Relaxed structures: Au(001) on HfO2(101) (tetragonal zirconia structure)

The metal film is strained to fit the substrate, and the learned potential PET-MAD placed it. DFT then relaxed the substrate's upper half and the film's two nearest planes, with the rest of the film rigid.

The strained film alone (60 Au atoms), relaxed in r2SCAN+rVV10:
60
Lattice="-6.2853 10.7058 0 -6.2853 -10.7058 0 0 0 26.8638" pbc="T T F"
Au -7.531 -8.266 15.299
Au -5.455 -6.114 15.3
Au -7.551 -3.954 15.306
Au -3.325 -3.941 15.294
Au -9.61 -1.828 15.294
Au -5.43 -1.829 15.297
Au -1.278 -1.843 15.302
Au -11.756 0.281 15.29
Au -7.563 0.284 15.307
Au -3.352 0.288 15.295
Au -9.657 2.425 15.291
Au -5.452 2.438 15.302
Au -7.511 4.606 15.294
Au -3.354 4.595 15.293
Au -5.451 6.757 15.289
Au -5.448 -8.26 17.195
Au -7.548 -6.119 17.188
Au -9.644 -3.974 17.193
Au -5.438 -3.984 17.185
Au -7.53 -1.837 17.197
Au -3.354 -1.831 17.204
Au -9.649 0.306 17.197
Au -5.451 0.316 17.192
Au -1.261 0.306 17.195
Au -3.35 2.446 17.179
Au -7.553 2.453 17.183
Au -9.635 4.59 17.166
Au -5.443 4.591 17.192
Au -7.538 6.727 17.201
Au -5.439 8.871 17.187
Au -7.543 -8.258 19.113
Au -5.447 -6.117 19.113
Au -7.543 -3.976 19.113
Au -3.352 -3.976 19.113
Au -9.638 -1.835 19.113
Au -5.447 -1.835 19.113
Au -1.257 -1.835 19.113
Au -11.733 0.306 19.113
Au -7.543 0.306 19.113
Au -3.352 0.306 19.113
Au -9.638 2.447 19.113
Au -5.447 2.447 19.113
Au -7.543 4.589 19.113
Au -3.352 4.589 19.113
Au -5.447 6.73 19.113
Au -5.447 -8.258 21.163
Au -7.543 -6.117 21.163
Au -9.638 -3.976 21.163
Au -5.447 -3.976 21.163
Au -7.543 -1.835 21.163
Au -3.352 -1.835 21.163
Au -9.638 0.306 21.163
Au -5.447 0.306 21.163
Au -1.257 0.306 21.163
Au -7.543 2.447 21.163
Au -3.352 2.448 21.163
Au -9.638 4.589 21.163
Au -5.447 4.589 21.163
Au -7.543 6.73 21.163
Au -5.447 8.871 21.163

The substrate's slab alone (36 Hf and 72 O atoms), relaxed in r2SCAN+rVV10:
108
Lattice="-6.2853 10.7058 0 -6.2853 -10.7058 0 0 0 26.8638" pbc="T T F"
O -7.322 -5.54 5.5
O -7.322 -1.971 5.5
O -7.322 1.598 5.5
O -1.037 1.598 5.5
O -7.322 5.166 5.5
O -7.322 8.735 5.5
O -4.501 -7.182 5.749
O -4.501 -3.613 5.749
O -10.786 -0.045 5.749
O -4.501 -0.045 5.749
O -4.501 3.524 5.749
O -4.501 7.093 5.749
Hf -5.469 -8.986 6.359
Hf -5.469 -5.418 6.359
Hf -8.534 -3.506 6.448
Hf -2.248 -3.506 6.448
Hf -5.469 -1.849 6.359
Hf -8.534 0.063 6.448
Hf -2.248 0.063 6.448
Hf -5.469 1.719 6.359
Hf -8.534 3.631 6.448
Hf -2.248 3.631 6.448
Hf -5.469 5.288 6.359
Hf -5.469 8.857 6.359
O -9.366 -5.347 7.045
O -9.366 -1.778 7.045
O -3.081 -1.778 7.045
O -9.366 1.79 7.045
O -3.081 1.79 7.045
O -9.366 5.359 7.045
O -6.664 -7.262 7.266
O -6.664 -3.693 7.266
O -6.664 -0.125 7.266
O -0.379 -0.125 7.266
O -6.664 3.444 7.266
O -6.664 7.013 7.266
O -5.237 -5.47 8.417
O -5.237 -1.901 8.417
O -11.522 1.667 8.417
O -5.237 1.667 8.417
O -5.237 5.236 8.417
O -5.237 8.805 8.417
O -8.788 -3.569 8.719
O -2.503 -3.569 8.719
O -8.788 0 8.719
O -2.503 0 8.719
O -8.788 3.569 8.719
O -2.503 3.569 8.719
Hf -6.492 -7.137 9.303
Hf -3.349 -5.353 9.303
Hf -6.492 -3.569 9.303
Hf -9.635 -1.784 9.303
Hf -3.349 -1.784 9.303
Hf -6.492 0 9.303
Hf -0.207 0 9.303
Hf -9.635 1.784 9.303
Hf -3.349 1.784 9.303
Hf -6.492 3.569 9.303
Hf -3.35 5.353 9.303
Hf -6.492 7.137 9.303
O -7.376 -5.357 9.901
O -7.376 -1.789 9.901
O -1.091 -1.789 9.901
O -7.376 1.78 9.901
O -1.091 1.78 9.901
O -7.376 5.349 9.901
O -4.611 -7.254 10.186
O -4.611 -3.685 10.186
O -10.897 -0.117 10.186
O -4.611 -0.117 10.186
O -4.611 3.452 10.186
O -4.611 7.021 10.186
O -9.482 -1.906 11.343
O -3.196 -1.906 11.343
O -9.482 1.662 11.343
O -3.196 1.662 11.343
O -9.482 5.231 11.343
O -3.196 5.231 11.343
O -6.76 -7.138 11.559
O -6.76 -3.57 11.559
O -6.76 -0.001 11.559
O -0.474 -0.001 11.559
O -6.76 3.568 11.559
O -6.76 7.136 11.559
Hf -4.387 -7.2 12.246
Hf -7.607 -5.303 12.152
Hf -4.387 -3.631 12.246
Hf -7.607 -1.734 12.152
Hf -1.322 -1.734 12.152
Hf -10.673 -0.062 12.246
Hf -4.387 -0.062 12.246
Hf -7.607 1.834 12.152
Hf -1.322 1.835 12.152
Hf -4.387 3.506 12.246
Hf -7.607 5.403 12.152
Hf -4.387 7.075 12.246
O -5.352 -8.967 12.861
O -5.352 -5.398 12.861
O -5.352 -1.83 12.861
O -5.352 1.739 12.861
O -5.352 5.308 12.861
O -5.352 8.876 12.861
O -8.81 -3.742 13.096
O -2.524 -3.742 13.096
O -8.81 -0.173 13.096
O -2.524 -0.173 13.096
O -8.81 3.396 13.096
O -2.524 3.396 13.096

The strained film alone (60 Au atoms), relaxed in r2SCAN+rVV10:
60
Lattice="-6.2853 10.7058 0 -6.2853 -10.7058 0 0 0 26.8638" pbc="T T F"
Au -5.612 -6.177 15.458
Au -7.702 -4.036 15.458
Au -3.512 -4.036 15.458
Au -9.793 -1.895 15.458
Au -5.603 -1.895 15.458
Au -1.413 -1.895 15.458
Au -11.89 0.246 15.458
Au -7.7 0.247 15.458
Au -3.51 0.247 15.458
Au -9.801 2.388 15.458
Au -5.611 2.388 15.458
Au -1.42 2.388 15.458
Au -7.707 4.529 15.458
Au -3.517 4.529 15.458
Au -5.607 6.67 15.458
Au -5.608 -8.316 17.355
Au -7.705 -6.175 17.355
Au -9.795 -4.034 17.355
Au -5.604 -4.034 17.355
Au -7.696 -1.892 17.355
Au -3.506 -1.893 17.355
Au -9.793 0.249 17.355
Au -5.603 0.249 17.355
Au -1.413 0.249 17.355
Au -7.703 2.39 17.355
Au -3.513 2.39 17.355
Au -9.8 4.531 17.355
Au -5.61 4.531 17.355
Au -7.7 6.672 17.355
Au -5.601 8.813 17.355
Au -5.6 -6.169 19.265
Au -7.695 -4.027 19.265
Au -3.505 -4.027 19.265
Au -9.79 -1.886 19.265
Au -5.6 -1.886 19.265
Au -1.41 -1.886 19.265
Au -11.885 0.255 19.265
Au -7.695 0.255 19.265
Au -3.505 0.255 19.265
Au -9.79 2.396 19.265
Au -5.6 2.396 19.265
Au -1.41 2.396 19.265
Au -7.695 4.537 19.265
Au -3.505 4.537 19.265
Au -5.6 6.678 19.265
Au -5.6 -8.31 21.316
Au -7.695 -6.169 21.316
Au -9.79 -4.027 21.316
Au -5.6 -4.027 21.316
Au -7.695 -1.886 21.316
Au -3.505 -1.886 21.316
Au -9.79 0.255 21.316
Au -5.6 0.255 21.316
Au -1.41 0.255 21.316
Au -7.695 2.396 21.316
Au -3.505 2.396 21.316
Au -9.79 4.537 21.316
Au -5.6 4.537 21.316
Au -7.695 6.678 21.316
Au -5.6 8.82 21.316
